Relaxed structures from a DFT study of an O vacancy near the interface of GeO2 on Ge(001)

They can include metastable forms and reference structures, such as a clean host or a free molecule. Learned potentials proposed many of the starting structures, and made any amorphous part.

A reaction's end (Ge124H8O62), relaxed in HSE06:
194
Lattice="11.3532 0 0 0 11.3532 0 0.4811 -0.3806 28.5721" pbc="T T T"
O 5.026 4.852 0.149
H 4.361 9.298 0.079
O 5.818 0.553 0.581
O 8.591 8.251 0.828
O 3.176 2.844 0.86
H 11.173 5.438 1.032
Ge 7.216 1.363 1.328
Ge 2.042 7.435 1.293
Ge 9.777 9.487 1.339
Ge 1.981 1.666 1.449
Ge 4.295 4.042 1.538
Ge 10.203 4.371 1.542
Ge 3.873 9.175 1.506
Ge 7.468 7.125 1.675
Ge 0.211 8.403 2.67
Ge 3.061 11.19 2.716
Ge 8.619 11.203 2.671
Ge 0.198 2.761 2.772
Ge 5.929 2.792 2.845
Ge 2.96 5.649 2.766
Ge 5.749 8.365 2.876
Ge 8.759 5.605 3.038
Ge 10.089 1.275 4.104
Ge 4.501 1.265 4.171
Ge 1.57 4.21 4.207
Ge 1.538 9.888 4.161
Ge 7.203 9.871 4.186
Ge 7.278 4.176 4.329
Ge 4.413 6.92 4.296
Ge 10.236 7.056 4.279
Ge 3.042 2.741 5.545
Ge 8.731 2.703 5.614
Ge 2.98 8.439 5.593
Ge 8.699 8.473 5.578
Ge 0.132 11.268 5.604
Ge 0.224 5.598 5.697
Ge 5.835 5.558 5.727
Ge 5.872 11.27 5.671
Ge 1.592 1.349 6.978
Ge 10.129 4.151 7.042
Ge 7.299 7.045 7.022
Ge 4.422 9.838 7.027
Ge 7.307 1.325 7.069
Ge 4.416 4.116 7.082
Ge 1.628 7.021 7.086
Ge 10.085 9.859 7.057
Ge 3.004 -0.071 8.404
Ge 8.703 5.601 8.417
Ge 8.7 -0.082 8.505
Ge 5.872 2.729 8.476
Ge 0.211 2.751 8.453
Ge 3.032 5.584 8.496
Ge 0.166 8.427 8.46
Ge 5.868 8.442 8.45
Ge 7.296 4.199 9.839
Ge 1.615 9.856 9.833
Ge 4.415 1.319 9.862
Ge 10.154 1.338 9.888
Ge 1.604 4.161 9.913
Ge 4.481 7.01 9.884
Ge 10.104 6.993 9.877
Ge 7.257 9.861 9.912
Ge 8.738 2.816 11.244
Ge 0.23 -0.104 11.277
Ge 5.797 -0.079 11.311
Ge 3.051 2.745 11.321
Ge 5.884 5.573 11.29
Ge 11.528 5.59 11.311
Ge 8.682 8.411 11.295
Ge 3.053 8.467 11.255
Ge 7.231 1.45 12.587
Ge 1.654 7.032 12.648
Ge 1.651 1.283 12.725
Ge 4.478 4.18 12.744
Ge 7.253 6.998 12.727
Ge 10.159 9.82 12.663
Ge 10.126 4.172 12.76
Ge 4.396 9.861 12.785
Ge 8.655 -0.017 13.847
Ge 0.246 2.703 14.101
Ge 3.052 5.636 14.1
Ge 0.269 8.408 14.102
Ge 5.908 2.792 14.19
Ge 8.692 5.628 14.157
Ge 5.793 8.383 14.154
Ge 3.017 -0.074 14.288
Ge 10.056 1.261 15.349
Ge 7.34 9.889 15.267
Ge 1.703 4.145 15.468
Ge 10.233 6.959 15.519
Ge 4.571 1.31 15.656
Ge 7.278 4.28 15.661
Ge 4.335 7.039 15.688
Ge 1.545 9.818 15.708
Ge 9.193 8.936 16.49
Ge 10.865 10.779 16.708
Ge 8.981 2.906 16.77
Ge 6.051 -0.222 16.877
Ge 3.393 3.083 16.923
Ge 11.416 5.253 16.855
Ge 5.705 5.577 17.138
O 10.336 3.91 17.247
Ge 2.909 8.43 17.24
O 4.5 4.323 17.571
H 6.937 0.587 17.822
H 8.569 5.957 17.823
O 8.384 8.696 18.057
H 0.605 5.658 18.205
O 10.711 0.105 18.347
O 8.455 2.18 18.302
O 2.549 2.436 18.336
Ge 4.698 9.696 18.301
H 8.944 5.636 18.382
O 2.06 7.474 18.543
O 10.651 7.444 19.321
O 4.009 11.013 19.253
Ge 6.295 6.969 19.39
O 5.541 8.564 19.364
O 6.686 3.877 19.531
Ge 9.114 8.273 19.583
O 1 9.718 19.709
Ge 8.19 2.993 19.807
Ge 0.917 7.982 19.778
Ge 10.936 10.722 19.902
Ge 2.531 2.855 20.024
O 9.551 4.001 20.192
O 7.868 7.249 20.218
O 1.025 3.639 20.372
O 3.776 4.014 20.353
O 9.57 9.742 20.434
Ge 5.431 4.354 20.689
O 5.509 6.084 20.72
Ge 3.93 0.17 20.899
O 11.333 0.657 20.964
O 2.732 1.423 20.99
O 7.968 1.873 21.119
Ge 10.912 3.852 21.275
O 5.508 0.743 21.353
O 1.227 7.542 21.437
O 3.511 10.167 21.889
Ge 6.531 1.914 22.114
O 10.924 5.376 22.067
O 5.892 3.543 22.167
Ge 11.167 1.06 22.646
O 10.644 2.715 22.561
O 5.681 8.374 22.581
Ge 0.429 6.698 22.753
Ge 4.429 9.459 23.181
O 10.006 -0.031 23.29
O 3.351 2.797 23.562
O 10.447 7.511 23.588
O 1.227 0.964 23.666
O 6.957 1.514 23.735
O 7.704 6.402 23.698
O 1.715 6.243 23.847
Ge 6.115 7.149 23.772
H 3.867 3.518 23.935
O 4.672 6.119 23.956
O 3.24 8.598 24.12
O 5.035 10.792 24.132
Ge 3.185 6.909 24.539
Ge 2.063 2.203 24.566
Ge 9.237 6.703 24.592
Ge 6.543 0.099 24.655
O 7.903 10.36 24.674
Ge 9.507 -0.297 24.943
O 0.977 3.521 24.894
O 10.04 5.239 25.114
O 6.026 8.196 25.177
O 10.472 9.775 25.602
H 9.499 0.958 25.791
O 2.787 1.489 25.982
Ge 11.233 4.299 25.983
O 8.726 7.621 26.002
O 6.378 0.679 26.293
O 3.068 6.672 26.266
Ge 7.096 8.011 26.523
O 1.696 10.198 26.504
O 10.375 3.01 26.806
Ge 11.535 9.447 26.916
O 0.477 7.738 26.954
Ge 2.655 0.162 27.086
O 0.845 5.107 27.203
O 6.418 6.617 27.307
Ge 1.742 6.612 27.43
O 6.892 9.458 27.478
O 4.191 10.791 27.496
Ge 5.93 10.938 27.563
O 8.129 4.353 27.695
Ge 9.369 3.228 28.232
O 10.836 9.921 28.448
O 1.796 0.698 28.506
Ge 6.965 5.423 28.46
O 8.624 1.663 28.556

A reaction's end (Ge124H8O62), relaxed in HSE06:
194
Lattice="11.3532 0 0 0 11.3532 0 0.4811 -0.3806 28.5721" pbc="T T T"
O 4.965 4.87 0.118
H 4.305 9.288 0.071
O 5.948 0.339 0.506
O 3.127 2.835 0.844
O 8.55 8.279 0.796
H 11.118 5.438 1.008
Ge 7.215 1.311 1.282
Ge 2.035 7.428 1.313
Ge 9.752 9.491 1.314
Ge 1.93 1.67 1.462
Ge 4.258 4.036 1.505
Ge 10.148 4.378 1.532
Ge 3.833 9.188 1.505
Ge 7.394 7.142 1.565
Ge 0.171 8.387 2.646
Ge 3.004 11.188 2.72
Ge 8.607 11.196 2.673
Ge 5.884 2.747 2.779
Ge 0.145 2.774 2.767
Ge 2.935 5.633 2.767
Ge 5.712 8.362 2.847
Ge 8.666 5.62 2.975
Ge 10.053 1.277 4.104
Ge 1.483 9.872 4.149
Ge 4.454 1.259 4.153
Ge 1.522 4.21 4.203
Ge 10.158 7.049 4.239
Ge 7.163 9.864 4.167
Ge 7.22 4.153 4.269
Ge 4.382 6.917 4.28
Ge 2.991 2.731 5.533
Ge 8.67 2.703 5.589
Ge 2.932 8.427 5.575
Ge 8.645 8.463 5.567
Ge 11.438 11.256 5.595
Ge 5.791 5.53 5.693
Ge 0.15 5.598 5.672
Ge 5.821 11.26 5.651
Ge 1.54 1.336 6.968
Ge 7.248 1.323 7.049
Ge 10.059 4.149 7.024
Ge 7.241 7.018 6.998
Ge 4.366 9.83 7.013
Ge 10.031 9.854 7.045
Ge 4.364 4.109 7.062
Ge 1.563 7.017 7.063
Ge 2.943 -0.085 8.4
Ge 11.493 2.74 8.426
Ge 8.636 5.59 8.417
Ge 5.805 8.414 8.422
Ge 8.638 -0.087 8.485
Ge 5.811 2.721 8.465
Ge 2.97 5.573 8.468
Ge 11.464 8.423 8.45
Ge 7.22 4.19 9.845
Ge 1.55 9.848 9.841
Ge 4.353 1.31 9.851
Ge 10.082 1.337 9.874
Ge 1.536 4.15 9.875
Ge 4.404 7.003 9.869
Ge 10.04 6.992 9.865
Ge 7.201 9.831 9.874
Ge 8.661 2.799 11.249
Ge 5.732 -0.128 11.264
Ge 11.503 -0.103 11.271
Ge 2.962 2.735 11.296
Ge 5.797 5.572 11.29
Ge 11.469 5.579 11.274
Ge 2.981 8.444 11.266
Ge 8.626 8.415 11.293
Ge 7.153 1.377 12.549
Ge 1.574 1.274 12.72
Ge 4.351 4.186 12.725
Ge 10.077 4.179 12.73
Ge 1.553 7.017 12.653
Ge 7.19 7 12.712
Ge 10.09 9.835 12.685
Ge 4.343 9.843 12.776
Ge 8.579 -0.021 13.897
Ge 5.766 2.707 14.068
Ge 11.527 2.708 14.096
Ge 2.921 5.631 14.134
Ge 8.65 5.634 14.117
Ge 11.551 8.416 14.123
Ge 5.749 8.387 14.166
Ge 2.932 -0.113 14.267
Ge 7.271 9.888 15.346
Ge 10.01 1.271 15.379
Ge 7.192 4.153 15.407
Ge 1.561 4.14 15.54
Ge 10.125 7.02 15.541
Ge 4.429 1.303 15.621
Ge 4.268 7.038 15.669
Ge 1.53 9.775 15.751
Ge 9.117 8.97 16.633
Ge 8.836 2.934 16.724
Ge 10.869 10.808 16.74
Ge 5.664 5.404 16.795
Ge 5.953 -0.142 16.864
Ge 11.254 5.314 16.884
Ge 3.287 3.061 16.956
O 9.904 4.231 17.219
O 4.536 4.2 17.446
Ge 2.94 8.419 17.37
H 6.845 0.728 17.752
H 6.387 6.007 18
O 8.328 8.67 18.208
O 10.938 0.292 18.32
O 8.3 2.323 18.3
H 0.43 5.663 18.259
O 2.606 2.684 18.544
Ge 4.639 9.933 18.457
O 2.003 7.425 18.592
O 3.812 -0.055 19.238
O 10.544 7.542 19.522
H 5.424 6.901 19.615
O 1.066 9.706 19.627
Ge 8.443 3.121 19.835
Ge 0.873 7.99 19.826
Ge 9.103 8.54 19.76
O 5.64 9.393 19.812
O 7.108 4.276 19.882
Ge 11.151 10.88 19.863
O 10.04 3.775 20.033
Ge 2.917 3.191 20.183
O 4.224 4.363 20.346
O 9.681 10.073 20.375
Ge 6.109 7.857 20.572
O 1.474 3.981 20.749
O 7.862 7.889 20.781
Ge 4.092 0.33 20.907
O 0.396 0.69 20.981
O 8.209 1.931 21.089
Ge 5.814 4.465 21.055
O 3.213 1.8 21.188
O 5.784 0.59 21.274
Ge 11.193 3.873 21.337
O 1.222 7.575 21.485
O 6.082 6.046 21.757
O 3.559 10.337 21.886
Ge 6.784 1.762 22.071
O 10.884 5.384 22.104
O 6.003 3.296 22.311
O 5.579 8.283 22.311
O 10.863 2.696 22.57
Ge 11.424 1.055 22.655
Ge 0.393 6.718 22.782
Ge 4.46 9.476 23.095
O 10.262 -0.078 23.237
Ge 6.112 6.734 23.474
O 10.388 7.511 23.579
O 1.477 0.986 23.68
O 7.261 1.312 23.663
O 3.528 2.943 23.784
O 7.76 6.109 23.766
O 4.55 5.977 23.948
O 1.658 6.293 23.91
O 3.291 8.574 23.991
O 5.221 10.678 24.076
H 3.904 3.746 24.16
Ge 3.176 6.915 24.535
Ge 6.735 -0.032 24.615
Ge 2.195 2.255 24.644
Ge 9.241 6.621 24.592
O 8.087 10.227 24.619
O 6.086 8.007 24.749
O 1.008 3.488 24.921
Ge 9.676 10.973 24.862
O 10.156 5.251 25.163
O 10.616 9.692 25.546
H 9.627 0.876 25.71
Ge 11.304 4.283 26.03
O 8.681 7.577 25.954
O 2.821 1.5 26.078
O 6.479 0.581 26.226
Ge 6.978 7.873 26.238
O 3.08 6.802 26.275
O 1.756 10.136 26.566
O 10.406 3.012 26.838
Ge 11.57 9.41 26.948
O 6.317 6.474 27.044
Ge 2.652 0.15 27.135
O 0.463 7.7 27.082
O 0.97 5.067 27.224
O 6.664 9.279 27.215
Ge 1.788 6.611 27.465
O 4.208 10.842 27.536
Ge 5.943 10.853 27.478
O 8.079 4.314 27.659
Ge 9.337 3.222 28.218
Ge 6.894 5.43 28.324
O 10.788 9.941 28.42
O 1.749 0.655 28.537
O 8.609 1.646 28.523

A reaction's end (Ge124H6O62), relaxed in HSE06:
192
Lattice="11.3532 0 0 0 11.3532 0 0.4811 -0.3806 28.5721" pbc="T T T"
H 4.361 9.301 0.086
O 5.025 4.862 0.158
O 5.82 0.557 0.589
O 8.591 8.258 0.837
O 3.175 2.851 0.867
H 11.171 5.447 1.039
Ge 7.216 1.369 1.336
Ge 2.042 7.44 1.302
Ge 9.778 9.492 1.349
Ge 1.981 1.672 1.455
Ge 4.295 4.048 1.546
Ge 10.203 4.379 1.549
Ge 3.873 9.18 1.513
Ge 7.468 7.132 1.682
Ge 0.212 8.409 2.678
Ge 3.06 11.197 2.722
Ge 8.619 11.21 2.68
Ge 0.197 2.769 2.778
Ge 2.96 5.655 2.776
Ge 5.928 2.798 2.852
Ge 5.749 8.372 2.883
Ge 8.759 5.612 3.046
Ge 10.088 1.285 4.112
Ge 4.499 1.273 4.177
Ge 1.568 4.217 4.215
Ge 1.537 9.896 4.168
Ge 7.202 9.88 4.194
Ge 7.276 4.185 4.335
Ge 4.412 6.928 4.304
Ge 10.235 7.064 4.287
Ge 3.041 2.749 5.552
Ge 8.73 2.713 5.622
Ge 2.979 8.448 5.6
Ge 8.698 8.481 5.585
Ge 0.131 11.277 5.611
Ge 5.87 -0.074 5.678
Ge 0.222 5.606 5.705
Ge 5.835 5.567 5.735
Ge 1.591 1.359 6.985
Ge 7.297 7.055 7.029
Ge 4.421 9.847 7.035
Ge 7.305 1.335 7.075
Ge 4.414 4.125 7.088
Ge 10.124 4.164 7.05
Ge 1.627 7.03 7.093
Ge 10.084 9.869 7.064
Ge 3.003 -0.061 8.412
Ge 8.7 5.615 8.429
Ge 8.698 -0.072 8.511
Ge 5.871 2.739 8.482
Ge 0.208 2.763 8.456
Ge 3.031 5.593 8.502
Ge 0.165 8.437 8.465
Ge 5.867 8.452 8.457
Ge 7.288 4.212 9.848
Ge 1.612 9.865 9.839
Ge 4.416 1.329 9.868
Ge 10.152 1.351 9.891
Ge 1.599 4.173 9.916
Ge 4.479 7.02 9.89
Ge 10.102 7.01 9.888
Ge 7.256 9.87 9.919
Ge 8.733 2.828 11.247
Ge 0.226 -0.092 11.278
Ge 5.798 -0.07 11.318
Ge 3.045 2.755 11.322
Ge 5.877 5.584 11.303
Ge 11.526 5.603 11.316
Ge 8.682 8.429 11.31
Ge 3.052 8.476 11.26
Ge 7.229 1.464 12.592
Ge 1.652 1.287 12.725
Ge 1.649 7.046 12.654
Ge 7.255 7.008 12.735
Ge 10.154 9.85 12.677
Ge 4.456 4.194 12.75
Ge 10.121 4.186 12.761
Ge 4.395 9.87 12.79
Ge 8.659 0.021 13.873
Ge 0.246 2.713 14.09
Ge 3.028 5.644 14.12
Ge 0.272 8.434 14.101
Ge 5.889 2.8 14.181
Ge 8.693 5.637 14.168
Ge 5.796 8.396 14.157
Ge 3.014 -0.068 14.294
Ge 7.335 9.912 15.27
Ge 10.076 1.296 15.38
Ge 1.667 4.147 15.488
Ge 10.238 6.988 15.51
Ge 7.261 4.274 15.646
Ge 4.562 1.323 15.657
Ge 4.34 7.045 15.687
Ge 1.549 9.826 15.723
Ge 9.191 8.953 16.48
Ge 10.866 10.79 16.722
Ge 8.963 2.942 16.785
Ge 6.047 -0.203 16.881
Ge 3.383 3.092 16.924
Ge 11.387 5.291 16.872
Ge 5.709 5.573 17.124
Ge 2.926 8.431 17.246
O 10.13 4.137 17.322
O 4.492 4.332 17.57
H 6.935 0.61 17.821
O 8.4 8.682 18.048
H 0.655 5.664 18.195
O 8.468 2.182 18.309
O 2.547 2.433 18.338
Ge 4.722 9.69 18.305
O 10.693 0.087 18.37
O 2.097 7.463 18.552
Ge 6.309 6.936 19.35
O 10.681 7.407 19.283
O 5.596 8.55 19.337
O 4.028 10.995 19.268
O 6.684 3.865 19.526
Ge 9.138 8.218 19.556
O 1.002 9.697 19.695
Ge 8.195 2.997 19.814
Ge 0.933 7.961 19.771
Ge 10.93 10.684 19.915
Ge 2.529 2.844 20.028
O 7.911 7.142 20.138
O 9.548 3.999 20.225
O 1.019 3.621 20.372
O 3.774 4 20.363
O 9.583 9.673 20.441
Ge 5.431 4.348 20.682
O 5.505 6.079 20.688
Ge 3.933 0.162 20.91
O 11.331 0.613 20.982
O 2.725 1.407 20.987
O 7.964 1.867 21.118
Ge 10.914 3.84 21.291
O 5.504 0.744 21.372
O 1.226 7.531 21.436
O 3.514 10.158 21.9
Ge 6.532 1.918 22.119
O 10.94 5.358 22.092
O 5.896 3.549 22.166
O 10.656 2.695 22.57
O 5.686 8.368 22.588
Ge 11.171 1.039 22.658
Ge 0.436 6.692 22.76
Ge 4.436 9.456 23.192
O 10.002 -0.04 23.307
O 3.35 2.787 23.56
O 10.454 7.507 23.593
O 1.232 0.949 23.678
O 6.958 1.519 23.742
O 7.711 6.402 23.704
Ge 6.121 7.147 23.782
H 3.858 3.518 23.923
O 1.723 6.243 23.855
O 4.678 6.116 23.966
O 3.249 8.596 24.133
O 5.038 10.792 24.14
Ge 2.065 2.196 24.571
Ge 9.243 6.702 24.599
Ge 3.193 6.907 24.551
Ge 6.544 0.106 24.664
O 7.9 10.363 24.691
O 0.98 3.515 24.901
Ge 9.506 -0.3 24.962
O 10.045 5.239 25.124
O 6.03 8.197 25.183
O 10.471 9.77 25.617
H 9.504 0.955 25.81
O 2.793 1.488 25.988
Ge 11.238 4.297 25.99
O 8.73 7.621 26.008
O 6.376 0.687 26.302
O 3.074 6.671 26.278
Ge 7.101 8.016 26.53
O 1.698 10.2 26.512
O 10.376 3.012 26.815
Ge 11.539 9.447 26.928
O 0.482 7.738 26.965
Ge 2.658 0.164 27.093
O 0.852 5.105 27.209
O 6.421 6.623 27.315
Ge 1.746 6.611 27.439
O 6.895 9.463 27.484
O 4.193 10.792 27.505
Ge 5.932 10.943 27.57
O 8.128 4.357 27.702
Ge 9.369 3.234 28.239
O 1.797 0.703 28.512
Ge 6.966 5.429 28.468
O 10.842 9.924 28.459
O 8.625 1.668 28.564
